Relaxed surfaces of Mo9O26 (P2/c)

Miller indices refer to the conventional cell with roughly a = 14.9 Å, b = 4.1 Å, c = 17.3 Å, beta = 95.2°. A slab's termination, or an adsorbate's site, needn't be the most stable one. Unless it was free, the lattice is the bulk crystal's, which may come from another functional.

A (010) slab with CO added as an adsorbate (1 C, 36 Mo and 105 O atoms), relaxed in r2SCAN+U with the first 61 atoms held:
142
Lattice="14.6162 0 0 -1.5724 16.9005 0 0 0 22.7965" pbc="T T F"
O 6.452 1.121 5.914
O 7.304 7.415 5.88
O 12.992 0.668 6.022
O 3.062 2.818 5.965
O 10.773 5.61 5.954
O 0.855 7.783 6.016
O 8.668 10.646 6.002
O 3.604 14.697 5.999
O -1.17 12.718 6.1
Mo 7.305 7.213 7.534
Mo 6.473 1.307 7.571
Mo 2.93 2.678 7.617
Mo 10.767 5.75 7.601
Mo 12.899 0.749 7.67
O 6.055 5.798 7.735
Mo 0.976 7.704 7.663
Mo 8.759 10.755 7.662
Mo 3.513 14.626 7.658
O 2.467 0.917 7.837
O 7.751 2.679 7.77
O 2.897 7.061 7.847
Mo 13.435 12.638 7.753
O 10.987 1.379 7.884
O 4.9 2.082 7.931
O 1.311 3.413 7.939
O 8.888 6.435 7.865
O 11.378 7.576 7.866
O 9.224 12.53 7.921
O 13.5 2.567 7.994
O 12.543 5.046 8.042
O 0.404 5.871 7.997
O 1.716 9.541 8
O 10.306 9.941 8.041
O 12.737 10.819 8
O 3.008 12.879 7.962
O 1.936 15.464 7.998
O 10.59 15.793 7.995
O 8.407 0.403 8.073
O 10.066 3.916 8.096
O 3.763 4.489 8.121
O 5.431 8.083 8.102
O 7.658 9.029 8.102
O 6.827 11.253 8.105
O 5.43 14.135 8.084
O -0.47 14.472 8.132
O 4.589 16.362 8.095
O 0.062 0.025 8.17
O -0.778 8.4 8.216
O 4.139 10.551 8.198
O 0.604 11.925 8.168
O 11.66 13.373 8.206
O 8.127 14.854 8.211
Mo 14.153 4.274 8.441
Mo 4.318 6.146 8.449
Mo 9.514 2.258 8.451
Mo 12.177 9.127 8.499
Mo 0.108 16.148 8.513
Mo 5.743 9.889 8.631
Mo 2.211 11.182 8.552
Mo 10.07 14.163 8.552
Mo 6.521 15.502 8.616
O 6.592 1.379 9.994
O 10.72 5.783 10.047
O 7.256 7.057 9.988
O 12.777 0.693 10.075
O 3.028 2.66 10.051
O 14.21 4.246 10.138
O 1.106 7.74 10.091
O 9.491 2.192 10.152
O 4.344 6.25 10.152
O 12.007 9.128 10.196
O 8.685 10.688 10.166
O 2.266 11.122 10.248
O 13.432 12.628 10.178
O 9.981 14.215 10.249
O 3.55 14.701 10.157
O 0.282 16.228 10.203
O 5.788 9.869 10.332
O 6.46 15.518 10.317
Mo 6.524 1.401 11.694
Mo 2.971 2.735 11.749
Mo 10.817 5.725 11.744
Mo 7.294 7.041 11.688
Mo 12.933 0.745 11.772
Mo 0.968 7.697 11.779
Mo 8.741 10.724 11.867
Mo -1.169 12.692 11.872
Mo 3.526 14.622 11.86
O 4.922 2.06 12.094
O 1.373 3.502 12.101
O 12.418 4.977 12.081
O 8.886 6.375 12.133
O 12.99 16.889 12.128
O 8.455 0.537 12.224
O 13.495 2.422 12.163
O 7.614 2.766 12.229
O 6.209 5.658 12.204
O 0.295 6.022 12.238
O 5.38 7.896 12.225
O 13.826 8.446 12.174
O 7.61 8.844 12.22
O 9.288 12.38 12.242
O 2.981 12.958 12.208
O -0.426 14.397 12.218
O 4.641 16.498 12.235
O 2.473 1.106 12.332
O 11.1 1.442 12.298
O 2.733 6.976 12.313
O 11.318 7.367 12.291
O 12.666 10.928 12.283
O 0.537 11.876 12.298
O 11.712 13.492 12.286
O 10.016 4.037 12.357
O 3.798 4.394 12.36
O 10.19 9.806 12.383
O 4.119 10.511 12.428
O 8.136 14.818 12.404
O 2.073 15.512 12.429
O 10.579 15.977 12.424
Mo 14.213 4.256 12.52
O 1.646 9.393 12.455
Mo 12.18 9.184 12.593
O 6.978 11.111 12.581
O 5.288 14.225 12.553
Mo 0.147 16.16 12.624
Mo 9.534 2.283 12.655
Mo 4.314 6.145 12.66
Mo 2.179 11.136 12.692
Mo 10.079 14.22 12.678
Mo 5.706 9.737 12.765
Mo 6.557 15.604 12.754
O 14.176 4.201 14.175
O 9.451 2.202 14.316
O 4.401 6.221 14.319
O 12.191 9.131 14.256
O 2.218 11.286 14.348
O 10.045 14.095 14.337
O 0.035 16.185 14.276
O 5.695 9.532 14.42
O 6.572 15.79 14.41
C 13.433 12.679 14.508
O -1.167 12.67 15.628

A (010) slab with H2O added as an adsorbate (2 H, 36 Mo and 105 O atoms), relaxed in r2SCAN+U with the first 61 atoms held:
143
Lattice="14.6162 0 0 -1.5724 16.9005 0 0 0 22.7965" pbc="T T F"
O 6.452 1.121 5.914
O 7.304 7.415 5.88
O 12.992 0.668 6.022
O 3.062 2.818 5.965
O 10.773 5.61 5.954
O 0.855 7.783 6.016
O 8.668 10.646 6.002
O 3.604 14.697 5.999
O -1.17 12.718 6.1
Mo 7.305 7.213 7.534
Mo 6.473 1.307 7.571
Mo 2.93 2.678 7.617
Mo 10.767 5.75 7.601
Mo 12.899 0.749 7.67
O 6.055 5.798 7.735
Mo 0.976 7.704 7.663
Mo 8.759 10.755 7.662
Mo 3.513 14.626 7.658
O 2.467 0.917 7.837
O 7.751 2.679 7.77
O 2.897 7.061 7.847
Mo 13.435 12.638 7.753
O 10.987 1.379 7.884
O 4.9 2.082 7.931
O 1.311 3.413 7.939
O 8.888 6.435 7.865
O 11.378 7.576 7.866
O 9.224 12.53 7.921
O 13.5 2.567 7.994
O 12.543 5.046 8.042
O 0.404 5.871 7.997
O 1.716 9.541 8
O 10.306 9.941 8.041
O 12.737 10.819 8
O 3.008 12.879 7.962
O 1.936 15.464 7.998
O 10.59 15.793 7.995
O 8.407 0.403 8.073
O 10.066 3.916 8.096
O 3.763 4.489 8.121
O 5.431 8.083 8.102
O 7.658 9.029 8.102
O 6.827 11.253 8.105
O 5.43 14.135 8.084
O -0.47 14.472 8.132
O 4.589 16.362 8.095
O 0.062 0.025 8.17
O -0.778 8.4 8.216
O 4.139 10.551 8.198
O 0.604 11.925 8.168
O 11.66 13.373 8.206
O 8.127 14.854 8.211
Mo 14.153 4.274 8.441
Mo 4.318 6.146 8.449
Mo 9.514 2.258 8.451
Mo 12.177 9.127 8.499
Mo 0.108 16.148 8.513
Mo 5.743 9.889 8.631
Mo 2.211 11.182 8.552
Mo 10.07 14.163 8.552
Mo 6.521 15.502 8.616
O 6.589 1.387 9.987
O 7.265 7.021 9.968
O 12.757 0.722 10.076
O 3.021 2.622 10.055
O 14.214 4.251 10.139
O 10.735 5.767 10.05
O 1.114 7.738 10.097
O 9.488 2.194 10.153
O 4.346 6.241 10.153
O 11.99 9.1 10.191
O 8.696 10.676 10.164
O -1.088 12.609 10.243
O 9.939 14.237 10.243
O 3.541 14.713 10.152
O 0.291 16.272 10.197
O 5.82 9.852 10.328
O 2.246 11.13 10.255
O 6.458 15.521 10.317
Mo 6.524 1.409 11.685
Mo 10.824 5.705 11.747
Mo 7.298 6.99 11.666
Mo 12.854 0.782 11.769
Mo 2.964 2.708 11.754
Mo 0.961 7.707 11.79
Mo 8.766 10.724 11.867
Mo 3.492 14.636 11.854
Mo 13.312 12.672 11.954
O 4.923 2.054 12.092
O 1.378 3.483 12.099
O 12.438 4.98 12.094
O 8.895 6.353 12.125
O -0.783 8.43 12.132
O 11.642 13.533 12.148
O -0.446 14.491 12.083
O 14.603 0.053 12.191
O 8.439 0.554 12.234
O 13.505 2.469 12.213
O 7.604 2.791 12.217
O 6.219 5.599 12.169
O 0.333 6.043 12.218
O 5.416 7.834 12.224
O 7.624 8.8 12.2
O 12.583 10.882 12.199
O 9.297 12.377 12.23
O 2.986 12.962 12.198
O 4.634 16.508 12.223
O 11.087 1.487 12.298
O 2.755 6.942 12.297
O 11.313 7.353 12.317
O 2.494 1.088 12.371
O 10.023 4.046 12.361
O 3.809 4.358 12.358
O 1.69 9.299 12.411
O 10.183 9.769 12.408
O 4.217 10.432 12.353
O 8.109 14.836 12.415
O 2.054 15.545 12.404
O 10.586 16 12.428
Mo 14.209 4.227 12.53
O 0.528 11.802 12.498
Mo 4.323 6.106 12.644
Mo 12.155 9.157 12.583
O 7.031 11.075 12.623
O 5.259 14.241 12.574
Mo 0.041 16.147 12.576
Mo 9.499 2.295 12.665
Mo 2.382 11.083 12.696
Mo 10.03 14.258 12.66
Mo 5.791 9.666 12.779
Mo 6.518 15.614 12.769
H 0.226 12.041 13.437
O -1.094 12.724 13.983
O 14.215 4.249 14.186
O 12.224 9.132 14.243
O -0.015 16.061 14.242
O 9.428 2.219 14.325
O 4.423 6.186 14.303
O 2.449 11.191 14.344
O 10.058 14.099 14.313
O 5.715 9.475 14.432
O 6.538 15.812 14.423
H -1.031 13.541 14.488

A (010) slab with H2O added as an adsorbate (2 H, 36 Mo and 105 O atoms), relaxed in r2SCAN+U with the first 61 atoms held:
143
Lattice="14.6162 0 0 -1.5724 16.9005 0 0 0 22.7965" pbc="T T F"
O 6.452 1.121 5.914
O 7.304 7.415 5.88
O 12.992 0.668 6.022
O 3.062 2.818 5.965
O 10.773 5.61 5.954
O 0.855 7.783 6.016
O 8.668 10.646 6.002
O 3.604 14.697 5.999
O -1.17 12.718 6.1
Mo 7.305 7.213 7.534
Mo 6.473 1.307 7.571
Mo 2.93 2.678 7.617
Mo 10.767 5.75 7.601
Mo 12.899 0.749 7.67
O 6.055 5.798 7.735
Mo 0.976 7.704 7.663
Mo 8.759 10.755 7.662
Mo 3.513 14.626 7.658
O 2.467 0.917 7.837
O 7.751 2.679 7.77
O 2.897 7.061 7.847
Mo 13.435 12.638 7.753
O 10.987 1.379 7.884
O 4.9 2.082 7.931
O 1.311 3.413 7.939
O 8.888 6.435 7.865
O 11.378 7.576 7.866
O 9.224 12.53 7.921
O 13.5 2.567 7.994
O 12.543 5.046 8.042
O 0.404 5.871 7.997
O 1.716 9.541 8
O 10.306 9.941 8.041
O 12.737 10.819 8
O 3.008 12.879 7.962
O 1.936 15.464 7.998
O 10.59 15.793 7.995
O 8.407 0.403 8.073
O 10.066 3.916 8.096
O 3.763 4.489 8.121
O 5.431 8.083 8.102
O 7.658 9.029 8.102
O 6.827 11.253 8.105
O 5.43 14.135 8.084
O -0.47 14.472 8.132
O 4.589 16.362 8.095
O 0.062 0.025 8.17
O -0.778 8.4 8.216
O 4.139 10.551 8.198
O 0.604 11.925 8.168
O 11.66 13.373 8.206
O 8.127 14.854 8.211
Mo 14.153 4.274 8.441
Mo 4.318 6.146 8.449
Mo 9.514 2.258 8.451
Mo 12.177 9.127 8.499
Mo 0.108 16.148 8.513
Mo 5.743 9.889 8.631
Mo 2.211 11.182 8.552
Mo 10.07 14.163 8.552
Mo 6.521 15.502 8.616
O 6.589 1.378 10
O 3.042 2.662 10.047
O 10.717 5.791 10.039
O 7.258 7.061 9.989
O 12.762 0.624 10.109
O -0.389 4.286 10.138
O 1.089 7.712 10.107
O 9.469 2.203 10.151
O 4.343 6.248 10.152
O 12.012 9.139 10.197
O 8.684 10.683 10.164
O 2.251 11.126 10.249
O -1.176 12.626 10.152
O 3.551 14.691 10.161
O 0.292 16.213 10.202
O 5.787 9.867 10.331
O 9.993 14.195 10.25
O 6.456 15.515 10.316
Mo 6.523 1.389 11.7
Mo 2.98 2.73 11.745
Mo 10.818 5.731 11.736
Mo 7.296 7.044 11.688
Mo 12.965 0.741 11.805
Mo 0.962 7.693 11.796
Mo -1.166 12.681 11.842
Mo 8.739 10.716 11.866
Mo 3.529 14.609 11.863
O 13.535 2.453 11.982
O 4.921 2.051 12.103
O 1.389 3.517 12.092
O 12.417 4.979 12.07
O 8.888 6.38 12.133
O 13.02 16.867 12.087
O 8.453 0.528 12.22
O 11.078 1.457 12.211
O 7.608 2.755 12.247
O 6.215 5.661 12.204
O 5.383 7.896 12.225
O 13.819 8.451 12.179
O 7.613 8.846 12.225
O 9.29 12.369 12.243
O 2.972 12.946 12.212
O 4.639 16.488 12.236
O 2.472 1.103 12.317
O 0.289 6.024 12.314
O 2.733 6.97 12.316
O 11.318 7.371 12.282
O 12.677 10.944 12.334
O -0.433 14.367 12.265
O 10.009 4.045 12.351
O 3.812 4.392 12.361
O 10.195 9.803 12.379
O 4.112 10.507 12.418
O 0.514 11.881 12.362
O 11.736 13.457 12.363
O 8.13 14.8 12.387
O 2.077 15.499 12.436
O 10.571 15.933 12.388
Mo 14.216 4.245 12.482
O 1.639 9.393 12.454
Mo 9.54 2.283 12.628
Mo 12.178 9.19 12.606
O 6.975 11.113 12.574
O 5.286 14.212 12.556
Mo 0.154 16.148 12.63
Mo 4.316 6.143 12.661
Mo 2.173 11.136 12.709
Mo 10.088 14.202 12.686
Mo 6.563 15.592 12.746
Mo 5.702 9.741 12.762
O 14.104 4.027 14.134
O 12.999 0.968 14.183
O 9.525 2.168 14.296
O 4.405 6.22 14.32
O 12.177 9.1 14.265
O 9.995 14.124 14.346
O 0.042 16.222 14.279
O 5.687 9.541 14.417
O 2.252 11.258 14.362
O 6.594 15.78 14.404
H 13.232 1.864 14.466
H 12.178 0.744 14.637

A (010) slab (36 Mo and 104 O atoms), relaxed in r2SCAN+U with the first 61 atoms held:
140
Lattice="14.6162 0 0 -1.5724 16.9005 0 0 0 22.7965" pbc="T T F"
O 6.452 1.121 5.914
O 7.304 7.415 5.88
O 12.992 0.668 6.022
O 3.062 2.818 5.965
O 10.773 5.61 5.954
O 0.855 7.783 6.016
O 8.668 10.646 6.002
O 3.604 14.697 5.999
O -1.17 12.718 6.1
Mo 7.305 7.213 7.534
Mo 6.473 1.307 7.571
Mo 2.93 2.678 7.617
Mo 10.767 5.75 7.601
Mo 12.899 0.749 7.67
O 6.055 5.798 7.735
Mo 0.976 7.704 7.663
Mo 8.759 10.755 7.662
Mo 3.513 14.626 7.658
O 2.467 0.917 7.837
O 7.751 2.679 7.77
O 2.897 7.061 7.847
Mo 13.435 12.638 7.753
O 10.987 1.379 7.884
O 4.9 2.082 7.931
O 1.311 3.413 7.939
O 8.888 6.435 7.865
O 11.378 7.576 7.866
O 9.224 12.53 7.921
O 13.5 2.567 7.994
O 12.543 5.046 8.042
O 0.404 5.871 7.997
O 1.716 9.541 8
O 10.306 9.941 8.041
O 12.737 10.819 8
O 3.008 12.879 7.962
O 1.936 15.464 7.998
O 10.59 15.793 7.995
O 8.407 0.403 8.073
O 10.066 3.916 8.096
O 3.763 4.489 8.121
O 5.431 8.083 8.102
O 7.658 9.029 8.102
O 6.827 11.253 8.105
O 5.43 14.135 8.084
O -0.47 14.472 8.132
O 4.589 16.362 8.095
O 0.062 0.025 8.17
O -0.778 8.4 8.216
O 4.139 10.551 8.198
O 0.604 11.925 8.168
O 11.66 13.373 8.206
O 8.127 14.854 8.211
Mo 14.153 4.274 8.441
Mo 4.318 6.146 8.449
Mo 9.514 2.258 8.451
Mo 12.177 9.127 8.499
Mo 0.108 16.148 8.513
Mo 5.743 9.889 8.631
Mo 2.211 11.182 8.552
Mo 10.07 14.163 8.552
Mo 6.521 15.502 8.616
O 6.589 1.375 9.997
O 3.03 2.661 10.05
O 10.722 5.779 10.046
O 7.26 7.062 9.992
O 12.778 0.686 10.078
O 14.21 4.247 10.138
O 1.102 7.742 10.094
O 9.492 2.191 10.152
O 4.342 6.249 10.152
O 12.011 9.141 10.196
O 8.686 10.689 10.167
O 2.252 11.129 10.249
O 13.438 12.628 10.151
O 3.549 14.697 10.161
O 0.277 16.218 10.204
O 5.788 9.869 10.331
O 9.997 14.209 10.251
O 6.459 15.516 10.316
Mo 6.522 1.395 11.697
Mo 2.971 2.731 11.748
Mo 10.819 5.727 11.743
Mo 7.298 7.045 11.691
Mo 12.934 0.741 11.774
Mo 0.963 7.702 11.782
Mo -1.171 12.685 11.841
Mo 8.742 10.725 11.869
Mo 3.525 14.618 11.863
O 4.921 2.058 12.098
O 1.375 3.501 12.1
O 12.417 4.976 12.086
O 8.889 6.374 12.136
O 12.989 16.882 12.132
O 8.454 0.531 12.225
O 13.496 2.419 12.16
O 7.615 2.759 12.23
O 6.211 5.664 12.205
O 0.292 6.025 12.24
O 5.382 7.9 12.223
O 13.824 8.455 12.174
O 7.615 8.845 12.225
O 9.294 12.38 12.244
O 2.972 12.955 12.214
O 4.638 16.493 12.238
O 2.47 1.1 12.318
O 11.102 1.433 12.3
O 2.73 6.98 12.312
O 11.322 7.372 12.277
O 12.677 10.949 12.333
O -0.439 14.375 12.26
O 10.018 4.031 12.352
O 3.799 4.397 12.356
O 10.196 9.81 12.382
O 4.114 10.514 12.419
O 0.512 11.889 12.364
O 11.734 13.47 12.353
O 8.141 14.813 12.395
O 2.069 15.506 12.429
O 10.586 15.963 12.424
Mo 14.214 4.256 12.519
O 1.64 9.402 12.451
O 5.288 14.218 12.549
Mo 12.178 9.191 12.603
O 6.979 11.115 12.575
Mo 0.143 16.153 12.632
Mo 9.535 2.28 12.654
Mo 4.311 6.147 12.657
Mo 2.171 11.142 12.709
Mo 10.086 14.211 12.694
Mo 6.562 15.595 12.749
Mo 5.701 9.743 12.761
O 14.179 4.197 14.174
O 9.453 2.202 14.314
O 4.399 6.222 14.316
O 12.18 9.099 14.261
O 10.006 14.111 14.35
O 0.046 16.213 14.282
O 5.686 9.541 14.416
O 2.251 11.262 14.362
O 6.581 15.776 14.406
